Relaxed structures from a DFT study of a neutral Si atom on In's site in clean InP(001)-2×4 with mixed dimers

They can include metastable forms and reference structures, such as a clean host or a free molecule. Learned potentials proposed many of the starting structures, and made any amorphous part.

A slab (H24In81P82Si, net moment 1 μB), relaxed in r2SCAN+rVV10 with the first 56 atoms held:
188
Lattice="16.6476 0 0 0 16.6476 0 0 0 27.5" pbc="T T F"
H 0.994 0 6
H 3.168 0 6
H 7.33 0 6
H 9.317 0 6
H 11.492 0 6
H 15.654 0 6
H 3.168 4.162 6
H 5.155 4.162 6
H 7.33 4.162 6
H 11.492 4.162 6
H 13.479 4.162 6
H 15.654 4.162 6
H 0.994 8.324 6
H 3.168 8.324 6
H 7.33 8.324 6
H 9.317 8.324 6
H 11.492 8.324 6
H 15.654 8.324 6
H 3.168 12.486 6
H 5.155 12.486 6
H 7.33 12.486 6
H 11.492 12.486 6
H 13.479 12.486 6
H 15.654 12.486 6
P 2.081 0 6.929
P 6.243 0 6.929
P 10.405 0 6.929
P 14.567 0 6.929
P 2.081 4.162 6.929
P 6.243 4.162 6.929
P 10.405 4.162 6.929
P 14.567 4.162 6.929
P 2.081 8.324 6.929
P 6.243 8.324 6.929
P 10.405 8.324 6.929
P 14.567 8.324 6.929
P 2.081 12.486 6.929
P 6.243 12.486 6.929
P 10.405 12.486 6.929
P 14.567 12.486 6.929
In 2.081 2.081 8.4
In 6.243 2.081 8.4
In 10.405 2.081 8.4
In 14.567 2.081 8.4
In 2.081 6.243 8.4
In 6.243 6.243 8.4
In 10.405 6.243 8.4
In 14.567 6.243 8.4
In 2.081 10.405 8.4
In 6.243 10.405 8.4
In 10.405 10.405 8.4
In 14.567 10.405 8.4
In 2.081 14.567 8.4
In 6.243 14.567 8.4
In 10.405 14.567 8.4
In 14.567 14.567 8.4
P 0.021 2.105 9.869
P 4.179 2.052 9.884
P 8.344 2.111 9.87
P 12.511 2.052 9.883
P 0.02 6.217 9.865
P 8.344 6.21 9.863
P 4.177 6.276 9.876
P 12.512 6.277 9.876
P 0.021 10.429 9.868
P 4.175 10.372 9.875
P 8.344 10.438 9.864
P 12.514 10.373 9.875
P 0.02 14.54 9.863
P 8.344 14.536 9.867
P 4.18 14.595 9.884
P 12.509 14.595 9.884
In 4.196 4.17 11.329
In 12.546 4.17 11.326
In 0.048 8.32 11.316
In 8.366 8.323 11.294
In 4.194 12.477 11.329
In 12.545 12.477 11.329
In 0.048 16.643 11.315
In 8.366 16.645 11.31
In 4.229 0 11.396
In 12.604 0 11.393
In 0.099 4.164 11.355
In 8.417 4.164 11.367
In 4.219 8.326 11.387
In 12.617 8.327 11.384
In 0.097 12.487 11.355
In 8.416 12.487 11.368
P 6.32 -0.001 12.829
P 10.463 0.002 12.78
P 2.14 4.168 12.846
P 6.304 4.184 12.792
P 10.485 4.179 12.83
P 14.651 4.168 12.798
P 2.108 8.316 12.832
P 6.317 8.329 12.807
P 10.468 8.331 12.758
P 2.136 12.494 12.845
P 6.302 12.463 12.789
P 10.482 12.461 12.832
P 14.651 12.493 12.798
P 2.106 16.633 12.831
P 14.68 8.319 12.872
P 14.679 16.639 12.868
In 2.085 2.077 14.298
In 6.316 2.103 14.262
In 10.459 2.076 14.262
In 14.694 2.106 14.295
In 2.101 6.239 14.332
In 14.7 6.215 14.322
In 6.289 6.261 14.274
In 10.486 6.284 14.259
In 2.087 10.409 14.303
In 6.315 10.394 14.284
In 10.454 10.367 14.282
In 14.702 10.435 14.3
In 6.278 14.542 14.263
In 14.697 14.539 14.327
In 2.094 14.561 14.343
In 10.48 14.569 14.254
P 4.205 2.088 15.691
P 8.388 2.148 15.731
P 12.574 2.088 15.688
P 4.216 6.224 15.74
P 12.572 6.202 15.714
P 4.208 10.445 15.692
P 12.571 10.442 15.684
P 4.205 14.52 15.745
P 8.384 14.504 15.674
P 12.573 14.549 15.716
P 8.395 6.417 15.755
P 8.387 10.261 15.823
P 0.063 2.097 15.871
P 0.071 6.225 15.902
P 0.068 10.43 15.872
P 0.063 14.548 15.915
In 4.186 0.001 17.126
In 12.603 0.009 17.131
Si 8.377 8.315 17.054
In 12.523 8.338 17.071
In 4.271 8.37 17.118
In 8.383 16.62 17.108
In 4.238 4.126 17.199
In 12.531 4.122 17.2
In 8.391 4.259 17.207
In 12.526 12.483 17.206
In 4.223 12.444 17.266
In 8.361 12.484 17.252
In 0.061 0.018 17.381
In 0.071 4.146 17.426
In 0.107 8.342 17.368
In 0.099 12.47 17.454
P 6.536 8.306 18.35
P 10.259 8.285 18.323
P 6.293 16.58 18.535
P 10.486 16.575 18.524
P 6.342 4.192 18.678
P 10.436 4.187 18.684
P 6.325 12.508 18.727
P 10.435 12.538 18.694
P 2.205 0.066 18.834
P 14.571 0.051 18.849
P 2.276 8.444 18.788
P 14.538 8.383 18.762
P 2.228 4.105 18.881
P 14.546 4.11 18.875
P 2.227 12.378 18.914
P 14.545 12.418 18.872
In 3.256 6.305 19.698
In 13.48 6.282 19.736
In 3.197 14.558 19.798
In 13.518 14.569 19.828
In 13.265 10.358 19.923
In 6.485 2.009 20.019
In 10.298 1.995 20.022
In 3.475 2.058 19.998
In 13.305 2.059 19.993
In 10.243 10.324 19.969
In 6.345 10.299 20.08
In 6.078 6.327 20.153
In 10.642 6.32 20.17
In 6.007 14.596 20.276
In 10.7 14.608 20.296
In 3.292 10.35 20.439
In 8.353 7.513 21.276
In 8.341 15.76 21.331
P 8.388 1.652 21.687
P 8.385 10.016 21.666

A slab (H24In81P82Si, net moment 1 μB), relaxed in r2SCAN+rVV10 with the first 56 atoms held:
188
Lattice="16.6476 0 0 0 16.6476 0 0 0 27.5" pbc="T T F"
H 0.994 0 6
H 3.168 0 6
H 7.33 0 6
H 9.317 0 6
H 11.492 0 6
H 15.654 0 6
H 3.168 4.162 6
H 5.155 4.162 6
H 7.33 4.162 6
H 11.492 4.162 6
H 13.479 4.162 6
H 15.654 4.162 6
H 0.994 8.324 6
H 3.168 8.324 6
H 7.33 8.324 6
H 9.317 8.324 6
H 11.492 8.324 6
H 15.654 8.324 6
H 3.168 12.486 6
H 5.155 12.486 6
H 7.33 12.486 6
H 11.492 12.486 6
H 13.479 12.486 6
H 15.654 12.486 6
P 2.081 0 6.929
P 6.243 0 6.929
P 10.405 0 6.929
P 14.567 0 6.929
P 2.081 4.162 6.929
P 6.243 4.162 6.929
P 10.405 4.162 6.929
P 14.567 4.162 6.929
P 2.081 8.324 6.929
P 6.243 8.324 6.929
P 10.405 8.324 6.929
P 14.567 8.324 6.929
P 2.081 12.486 6.929
P 6.243 12.486 6.929
P 10.405 12.486 6.929
P 14.567 12.486 6.929
In 2.081 2.081 8.4
In 6.243 2.081 8.4
In 10.405 2.081 8.4
In 14.567 2.081 8.4
In 2.081 6.243 8.4
In 6.243 6.243 8.4
In 10.405 6.243 8.4
In 14.567 6.243 8.4
In 2.081 10.405 8.4
In 6.243 10.405 8.4
In 10.405 10.405 8.4
In 14.567 10.405 8.4
In 2.081 14.567 8.4
In 6.243 14.567 8.4
In 10.405 14.567 8.4
In 14.567 14.567 8.4
P 4.175 2.043 9.876
P 12.513 2.044 9.877
P 0.021 2.105 9.866
P 8.344 2.107 9.865
P 0.02 6.219 9.864
P 8.344 6.218 9.863
P 4.178 6.285 9.876
P 12.511 6.284 9.878
P 0.021 10.433 9.864
P 4.178 10.359 9.883
P 8.344 10.433 9.869
P 12.511 10.361 9.884
P 0.02 14.537 9.863
P 8.344 14.538 9.868
P 4.18 14.607 9.883
P 12.509 14.607 9.884
In 8.371 -0.001 11.312
In 4.173 4.164 11.302
In 12.566 4.164 11.304
In 0.044 8.326 11.312
In 8.371 8.323 11.312
In 4.181 12.482 11.311
In 12.558 12.483 11.314
In 0.042 16.642 11.31
In 4.242 0.008 11.407
In 12.591 0.008 11.408
In 0.093 4.163 11.351
In 8.42 4.164 11.35
In 4.245 8.317 11.416
In 12.592 8.318 11.415
In 0.091 12.486 11.357
In 8.421 12.486 11.367
P 6.285 4.163 12.742
P 10.447 0.027 12.811
P 2.134 4.172 12.839
P 10.501 4.16 12.788
P 14.653 4.169 12.797
P 2.107 8.322 12.827
P 10.444 8.31 12.813
P 2.133 12.491 12.841
P 6.286 12.478 12.758
P 10.502 12.477 12.807
P 14.653 12.486 12.804
P 2.108 16.632 12.822
P 6.338 0.023 12.85
P 6.344 8.307 12.858
P 14.68 8.327 12.871
P 14.676 16.636 12.868
In 6.29 14.54 14.248
In 10.494 14.567 14.248
In 2.079 2.079 14.282
In 6.318 2.14 14.272
In 10.471 2.116 14.286
In 14.679 2.104 14.293
In 2.071 6.246 14.324
In 6.3 6.187 14.273
In 10.484 6.213 14.27
In 14.705 6.222 14.317
In 2.078 10.41 14.306
In 6.327 10.429 14.273
In 10.47 10.402 14.282
In 14.683 10.433 14.321
In 14.698 14.534 14.327
In 2.084 14.56 14.329
P 4.202 2.088 15.674
P 12.572 2.11 15.704
P 4.203 6.248 15.705
P 12.579 6.246 15.695
P 4.207 10.444 15.689
P 8.394 10.41 15.747
P 12.57 10.408 15.72
P 4.206 14.529 15.722
P 12.579 14.527 15.719
P 8.391 14.567 15.662
P 8.387 2.29 15.815
P 8.393 6.042 15.778
P 0.062 2.087 15.85
P 0.064 6.241 15.913
P 0.066 10.413 15.885
P 0.069 14.559 15.919
In 4.191 0.001 17.107
In 8.391 0.016 17.108
In 12.602 0 17.103
In 4.303 4.155 17.136
Si 8.404 4.19 17.138
In 8.405 8.256 17.149
In 4.184 8.366 17.119
In 12.487 4.2 17.178
In 12.627 8.31 17.169
In 4.243 12.465 17.232
In 8.399 12.534 17.222
In 12.532 12.458 17.222
In 0.063 0.033 17.387
In 0.033 4.133 17.401
In 0.033 8.345 17.426
In 0.074 12.466 17.432
P 6.554 4.217 18.469
P 10.228 4.219 18.486
P 6.288 8.269 18.519
P 10.501 8.256 18.541
P 6.298 16.573 18.507
P 10.488 16.569 18.497
P 6.346 12.534 18.719
P 10.442 12.532 18.72
P 2.227 0.071 18.837
P 14.561 0.057 18.841
P 2.259 4.107 18.798
P 14.499 4.155 18.813
P 2.223 8.372 18.838
P 14.553 8.308 18.87
P 2.226 12.422 18.897
P 14.564 12.425 18.881
In 3.32 6.235 19.745
In 3.255 14.582 19.82
In 13.535 14.572 19.824
In 6.528 2.048 19.916
In 10.327 2.043 19.923
In 3.528 2.104 19.889
In 13.301 2.123 19.851
In 6.526 10.327 20.027
In 10.358 10.331 20.049
In 13.355 10.34 19.975
In 3.489 10.368 20.024
In 6.158 6.247 20.225
In 10.844 6.217 20.205
In 13.775 6.21 20.311
In 6.071 14.62 20.296
In 10.723 14.618 20.281
In 8.524 7.405 21.263
In 8.406 15.838 21.308
P 8.416 1.731 21.607
P 8.422 9.941 21.687

A slab (H24In81P82Si, net moment 1 μB), relaxed in r2SCAN+rVV10 with the first 56 atoms held:
188
Lattice="16.6476 0 0 0 16.6476 0 0 0 27.5" pbc="T T F"
H 0.994 0 6
H 3.168 0 6
H 7.33 0 6
H 9.317 0 6
H 11.492 0 6
H 15.654 0 6
H 3.168 4.162 6
H 5.155 4.162 6
H 7.33 4.162 6
H 11.492 4.162 6
H 13.479 4.162 6
H 15.654 4.162 6
H 0.994 8.324 6
H 3.168 8.324 6
H 7.33 8.324 6
H 9.317 8.324 6
H 11.492 8.324 6
H 15.654 8.324 6
H 3.168 12.486 6
H 5.155 12.486 6
H 7.33 12.486 6
H 11.492 12.486 6
H 13.479 12.486 6
H 15.654 12.486 6
P 2.081 0 6.929
P 6.243 0 6.929
P 10.405 0 6.929
P 14.567 0 6.929
P 2.081 4.162 6.929
P 6.243 4.162 6.929
P 10.405 4.162 6.929
P 14.567 4.162 6.929
P 2.081 8.324 6.929
P 6.243 8.324 6.929
P 10.405 8.324 6.929
P 14.567 8.324 6.929
P 2.081 12.486 6.929
P 6.243 12.486 6.929
P 10.405 12.486 6.929
P 14.567 12.486 6.929
In 2.081 2.081 8.4
In 6.243 2.081 8.4
In 10.405 2.081 8.4
In 14.567 2.081 8.4
In 2.081 6.243 8.4
In 6.243 6.243 8.4
In 10.405 6.243 8.4
In 14.567 6.243 8.4
In 2.081 10.405 8.4
In 6.243 10.405 8.4
In 10.405 10.405 8.4
In 14.567 10.405 8.4
In 2.081 14.567 8.4
In 6.243 14.567 8.4
In 10.405 14.567 8.4
In 14.567 14.567 8.4
P 4.175 2.04 9.875
P 12.513 2.042 9.877
P 0.02 2.103 9.867
P 8.344 2.108 9.865
P 0.02 6.217 9.863
P 8.344 6.218 9.864
P 4.177 6.282 9.877
P 12.511 6.281 9.878
P 0.02 10.432 9.866
P 4.178 10.362 9.882
P 8.345 10.434 9.87
P 12.51 10.362 9.884
P 0.02 14.536 9.861
P 8.344 14.54 9.867
P 4.18 14.611 9.883
P 12.509 14.609 9.884
In 8.373 0 11.312
In 4.173 4.16 11.301
In 12.565 4.16 11.304
In 0.041 8.323 11.311
In 8.371 8.323 11.313
In 4.182 12.486 11.309
In 12.558 12.486 11.313
In 0.043 16.638 11.312
In 4.244 0.009 11.413
In 12.593 0.008 11.412
In 0.091 4.162 11.351
In 8.421 4.165 11.351
In 4.243 8.318 11.41
In 12.589 8.317 11.412
In 0.092 12.488 11.356
In 8.421 12.49 11.366
P 6.285 4.16 12.741
P 10.447 0.025 12.812
P 2.133 4.163 12.837
P 10.502 4.162 12.79
P 14.651 4.164 12.798
P 2.107 8.32 12.823
P 10.445 8.305 12.816
P 2.134 12.49 12.839
P 6.286 12.488 12.757
P 10.503 12.489 12.807
P 14.653 12.495 12.803
P 2.108 16.63 12.824
P 6.343 0.028 12.854
P 6.34 8.313 12.853
P 14.675 8.32 12.871
P 14.679 16.628 12.87
In 2.073 2.073 14.29
In 6.326 2.143 14.282
In 10.466 2.115 14.285
In 14.698 2.096 14.292
In 2.076 6.239 14.311
In 6.295 6.19 14.262
In 10.491 6.211 14.28
In 14.681 6.215 14.321
In 2.083 10.408 14.299
In 6.321 10.437 14.264
In 10.464 10.408 14.266
In 14.696 10.436 14.302
In 6.299 14.547 14.255
In 14.686 14.534 14.347
In 2.082 14.557 14.331
In 10.501 14.573 14.265
P 4.203 2.081 15.671
P 12.579 2.074 15.68
P 4.201 6.239 15.702
P 12.573 6.213 15.731
P 4.206 10.446 15.69
P 8.391 10.427 15.735
P 12.576 10.445 15.694
P 4.208 14.532 15.718
P 8.395 14.584 15.675
P 12.574 14.557 15.747
P 8.394 2.291 15.829
P 8.384 6.042 15.765
P 0.065 2.071 15.867
P 0.061 6.227 15.893
P 0.07 10.408 15.879
P 0.069 14.55 15.92
In 4.189 0 17.114
In 8.417 0.026 17.149
In 4.299 4.141 17.135
Si 8.408 4.195 17.139
In 8.388 8.265 17.108
In 4.185 8.359 17.106
In 12.608 8.353 17.104
In 12.617 0.031 17.175
In 12.479 4.1 17.185
In 4.246 12.473 17.229
In 8.402 12.546 17.222
In 12.53 12.479 17.227
In 0.032 0.008 17.418
In 0.028 4.135 17.399
In 0.061 8.324 17.387
In 0.075 12.46 17.432
P 6.552 4.193 18.468
P 10.225 4.17 18.489
P 6.291 8.273 18.505
P 10.49 8.282 18.495
P 6.297 16.574 18.51
P 10.498 16.602 18.547
P 6.348 12.537 18.718
P 10.441 12.544 18.731
P 2.225 0.061 18.833
P 14.502 4.039 18.824
P 2.253 4.088 18.795
P 2.223 8.365 18.836
P 14.563 8.373 18.842
P 14.561 0.113 18.873
P 2.229 12.433 18.896
P 14.564 12.42 18.882
In 3.302 6.215 19.717
In 13.52 6.198 19.689
In 3.276 14.593 19.835
In 13.581 14.607 19.802
In 6.55 2.031 19.942
In 3.526 2.083 19.92
In 6.488 10.331 20.023
In 10.299 10.335 20.021
In 3.476 10.38 20
In 13.308 10.384 20.004
In 10.445 2.053 20.063
In 10.701 6.221 20.128
In 6.126 6.229 20.165
In 6.102 14.627 20.307
In 10.772 14.634 20.301
In 13.49 2.097 20.445
In 8.43 7.405 21.267
In 8.444 15.852 21.325
P 8.404 1.733 21.64
P 8.394 9.93 21.682

A slab (H24In81P82Si, net moment 1 μB), relaxed in r2SCAN+rVV10 with the first 56 atoms held:
188
Lattice="16.6476 0 0 0 16.6476 0 0 0 27.5" pbc="T T F"
H 0.994 0 6
H 3.168 0 6
H 7.33 0 6
H 9.317 0 6
H 11.492 0 6
H 15.654 0 6
H 3.168 4.162 6
H 5.155 4.162 6
H 7.33 4.162 6
H 11.492 4.162 6
H 13.479 4.162 6
H 15.654 4.162 6
H 0.994 8.324 6
H 3.168 8.324 6
H 7.33 8.324 6
H 9.317 8.324 6
H 11.492 8.324 6
H 15.654 8.324 6
H 3.168 12.486 6
H 5.155 12.486 6
H 7.33 12.486 6
H 11.492 12.486 6
H 13.479 12.486 6
H 15.654 12.486 6
P 2.081 0 6.929
P 6.243 0 6.929
P 10.405 0 6.929
P 14.567 0 6.929
P 2.081 4.162 6.929
P 6.243 4.162 6.929
P 10.405 4.162 6.929
P 14.567 4.162 6.929
P 2.081 8.324 6.929
P 6.243 8.324 6.929
P 10.405 8.324 6.929
P 14.567 8.324 6.929
P 2.081 12.486 6.929
P 6.243 12.486 6.929
P 10.405 12.486 6.929
P 14.567 12.486 6.929
In 2.081 2.081 8.4
In 6.243 2.081 8.4
In 10.405 2.081 8.4
In 14.567 2.081 8.4
In 2.081 6.243 8.4
In 6.243 6.243 8.4
In 10.405 6.243 8.4
In 14.567 6.243 8.4
In 2.081 10.405 8.4
In 6.243 10.405 8.4
In 10.405 10.405 8.4
In 14.567 10.405 8.4
In 2.081 14.567 8.4
In 6.243 14.567 8.4
In 10.405 14.567 8.4
In 14.567 14.567 8.4
P 4.174 2.047 9.878
P 12.514 2.044 9.872
P 0.025 2.114 9.877
P 8.34 2.116 9.874
P 0.021 6.211 9.866
P 8.344 6.209 9.865
P 4.176 6.275 9.873
P 12.512 6.277 9.875
P 0.021 10.432 9.868
P 4.174 10.371 9.872
P 8.344 10.44 9.867
P 12.514 10.368 9.874
P 0.025 14.532 9.876
P 8.34 14.534 9.874
P 4.176 14.604 9.879
P 12.512 14.605 9.874
In 8.36 0 11.315
In 4.18 4.163 11.316
In 12.557 4.159 11.307
In 0.034 8.32 11.306
In 8.382 8.323 11.295
In 4.18 12.484 11.311
In 12.554 12.487 11.303
In 0.048 16.646 11.317
In 4.228 0.003 11.399
In 12.604 0.002 11.393
In 0.112 4.171 11.377
In 8.407 4.169 11.382
In 4.23 8.324 11.382
In 12.606 8.323 11.39
In 0.107 12.476 11.376
In 8.407 12.483 11.38
P 6.311 0.012 12.839
P 10.464 0.006 12.776
P 6.267 4.175 12.785
P 10.504 4.156 12.802
P 14.65 4.162 12.796
P 2.105 8.314 12.809
P 6.327 8.332 12.801
P 10.469 8.327 12.778
P 6.266 12.467 12.783
P 10.503 12.485 12.803
P 14.645 12.492 12.795
P 2.109 16.645 12.837
P 2.158 4.19 12.879
P 14.674 8.31 12.871
P 2.157 12.463 12.874
P 14.676 16.641 12.869
In 10.503 6.244 14.244
In 10.49 14.575 14.247
In 2.102 2.086 14.322
In 6.301 2.113 14.288
In 10.46 2.076 14.266
In 14.688 2.106 14.304
In 14.688 6.204 14.325
In 6.295 6.255 14.254
In 2.103 10.362 14.324
In 6.32 10.399 14.273
In 10.471 10.403 14.258
In 14.672 10.43 14.29
In 6.277 14.545 14.256
In 14.678 14.539 14.322
In 2.084 14.561 14.326
In 2.093 6.28 14.353
P 8.39 2.123 15.736
P 12.569 2.097 15.698
P 4.205 2.17 15.737
P 8.397 6.208 15.657
P 12.575 6.208 15.73
P 12.566 10.419 15.709
P 8.395 10.459 15.725
P 4.194 14.511 15.736
P 12.567 14.545 15.73
P 8.386 14.556 15.66
P 4.225 6.41 15.798
P 4.226 10.224 15.784
P 0.055 10.429 15.844
P 0.063 2.093 15.869
P 0.062 6.2 15.901
P 0.055 14.553 15.896
In 4.184 0.027 17.123
In 12.597 0.017 17.136
Si 4.23 8.316 17.069
In 8.339 8.302 17.067
In 12.591 8.324 17.134
In 8.381 16.632 17.12
In 12.532 4.131 17.222
In 8.39 4.208 17.231
In 4.221 12.408 17.21
In 8.389 12.55 17.211
In 12.522 12.47 17.215
In 4.214 4.252 17.278
In 0.122 8.34 17.317
In 0.051 0.015 17.376
In 0.046 12.469 17.407
In 0.095 4.121 17.454
P 6.097 8.261 18.35
P 10.439 8.233 18.513
P 2.469 8.307 18.495
P 6.283 16.579 18.535
P 10.484 16.579 18.538
P 6.335 4.226 18.705
P 10.445 4.214 18.719
P 6.319 12.535 18.678
P 10.432 12.547 18.713
P 2.195 0.056 18.824
P 14.569 0.06 18.847
P 14.622 8.377 18.816
P 14.56 4.091 18.873
P 2.224 4.175 18.902
P 2.192 12.408 18.868
P 14.55 12.419 18.872
In 13.56 6.26 19.811
In 3.222 14.574 19.8
In 13.536 14.578 19.818
In 3.446 10.333 19.899
In 6.407 2.02 20.023
In 10.266 2.013 20.017
In 3.415 2.102 19.964
In 13.299 2.064 20.025
In 6.387 10.317 19.953
In 10.259 10.325 19.969
In 13.309 10.356 19.984
In 5.871 6.324 20.204
In 2.964 6.331 20.279
In 10.734 6.284 20.325
In 6.028 14.6 20.28
In 10.724 14.617 20.307
In 8.297 7.4 21.195
In 8.365 15.778 21.325
P 8.307 9.932 21.572
P 8.347 1.662 21.671

A slab (H24In81P82Si, net moment 1 μB), relaxed in r2SCAN+rVV10 with the first 56 atoms held:
188
Lattice="16.6476 0 0 0 16.6476 0 0 0 27.5" pbc="T T F"
H 0.994 0 6
H 3.168 0 6
H 7.33 0 6
H 9.317 0 6
H 11.492 0 6
H 15.654 0 6
H 3.168 4.162 6
H 5.155 4.162 6
H 7.33 4.162 6
H 11.492 4.162 6
H 13.479 4.162 6
H 15.654 4.162 6
H 0.994 8.324 6
H 3.168 8.324 6
H 7.33 8.324 6
H 9.317 8.324 6
H 11.492 8.324 6
H 15.654 8.324 6
H 3.168 12.486 6
H 5.155 12.486 6
H 7.33 12.486 6
H 11.492 12.486 6
H 13.479 12.486 6
H 15.654 12.486 6
P 2.081 0 6.929
P 6.243 0 6.929
P 10.405 0 6.929
P 14.567 0 6.929
P 2.081 4.162 6.929
P 6.243 4.162 6.929
P 10.405 4.162 6.929
P 14.567 4.162 6.929
P 2.081 8.324 6.929
P 6.243 8.324 6.929
P 10.405 8.324 6.929
P 14.567 8.324 6.929
P 2.081 12.486 6.929
P 6.243 12.486 6.929
P 10.405 12.486 6.929
P 14.567 12.486 6.929
In 2.081 2.081 8.4
In 6.243 2.081 8.4
In 10.405 2.081 8.4
In 14.567 2.081 8.4
In 2.081 6.243 8.4
In 6.243 6.243 8.4
In 10.405 6.243 8.4
In 14.567 6.243 8.4
In 2.081 10.405 8.4
In 6.243 10.405 8.4
In 10.405 10.405 8.4
In 14.567 10.405 8.4
In 2.081 14.567 8.4
In 6.243 14.567 8.4
In 10.405 14.567 8.4
In 14.567 14.567 8.4
P 4.174 2.044 9.877
P 12.514 2.042 9.872
P 0.025 2.112 9.878
P 8.34 2.114 9.875
P 0.021 6.213 9.866
P 8.343 6.21 9.866
P 4.176 6.277 9.874
P 12.512 6.281 9.875
P 0.021 10.434 9.869
P 4.174 10.372 9.871
P 8.343 10.44 9.867
P 12.514 10.371 9.873
P 0.025 14.53 9.874
P 8.34 14.532 9.874
P 4.176 14.601 9.879
P 12.512 14.604 9.873
In 4.182 4.162 11.311
In 12.555 4.159 11.301
In 0.035 8.322 11.307
In 8.38 8.325 11.297
In 4.18 12.483 11.316
In 12.555 12.488 11.307
In 0.048 16.642 11.317
In 8.36 16.645 11.315
In 4.228 0 11.398
In 12.604 0 11.392
In 0.11 4.172 11.374
In 8.408 4.168 11.379
In 4.23 8.327 11.382
In 12.605 8.328 11.389
In 0.11 12.477 11.379
In 8.404 12.482 11.384
P 6.311 0.001 12.839
P 10.464 0.005 12.776
P 6.268 4.175 12.782
P 10.505 4.158 12.801
P 14.647 4.164 12.791
P 2.105 8.319 12.81
P 6.326 8.333 12.803
P 10.468 8.333 12.778
P 6.264 12.466 12.788
P 10.502 12.486 12.803
P 14.648 12.494 12.797
P 2.11 16.632 12.837
P 2.158 4.191 12.873
P 14.674 8.321 12.87
P 2.157 12.464 12.879
P 14.676 16.638 12.868
In 10.502 6.249 14.239
In 10.489 14.574 14.25
In 2.087 2.081 14.301
In 6.309 2.107 14.273
In 10.462 2.076 14.26
In 14.68 2.105 14.294
In 14.676 6.21 14.312
In 2.103 6.282 14.346
In 6.297 6.254 14.253
In 2.097 10.365 14.333
In 6.317 10.398 14.281
In 10.467 10.407 14.263
In 14.681 10.437 14.299
In 6.27 14.54 14.271
In 14.686 14.538 14.33
In 2.1 14.555 14.347
P 4.198 2.131 15.71
P 8.391 2.118 15.73
P 12.567 2.097 15.699
P 8.4 6.216 15.652
P 12.572 6.217 15.732
P 12.568 10.427 15.706
P 8.394 10.466 15.731
P 8.388 14.548 15.663
P 12.569 14.544 15.728
P 4.227 6.414 15.803
P 4.221 10.232 15.789
P 4.202 14.474 15.764
P 0.057 2.088 15.858
P 0.057 6.21 15.878
P 0.057 10.443 15.862
P 0.062 14.55 15.905
In 12.598 0.012 17.134
Si 4.236 8.338 17.072
In 8.324 8.312 17.072
In 12.59 8.338 17.135
In 4.182 16.646 17.123
In 8.385 16.625 17.116
In 12.526 4.135 17.216
In 4.23 4.2 17.211
In 8.4 4.208 17.206
In 8.37 12.549 17.235
In 12.531 12.471 17.221
In 0.113 8.334 17.31
In 4.217 12.365 17.288
In 0.052 0.014 17.375
In 0.057 4.135 17.407
In 0.085 12.483 17.45
P 6.095 8.287 18.354
P 10.434 8.261 18.51
P 2.461 8.423 18.489
P 6.286 16.581 18.533
P 10.486 16.579 18.537
P 6.333 4.211 18.677
P 10.438 4.21 18.716
P 6.327 12.508 18.715
P 10.436 12.556 18.711
P 2.195 0.058 18.825
P 14.57 0.057 18.846
P 14.623 8.393 18.816
P 2.202 4.125 18.868
P 14.557 4.094 18.87
P 2.208 12.364 18.91
P 14.555 12.423 18.874
In 3.268 6.293 19.73
In 13.57 6.274 19.783
In 3.192 14.548 19.788
In 13.534 14.572 19.825
In 6.455 2.017 20.011
In 10.278 2.007 20.019
In 3.449 2.065 19.986
In 13.304 2.055 20.017
In 10.213 10.351 19.979
In 13.303 10.374 20.019
In 6.181 10.312 20.07
In 6.057 6.33 20.185
In 10.755 6.295 20.28
In 5.999 14.591 20.267
In 10.718 14.62 20.316
In 3.185 10.289 20.418
In 8.402 7.481 21.246
In 8.337 15.762 21.32
P 8.27 9.979 21.578
P 8.363 1.656 21.675
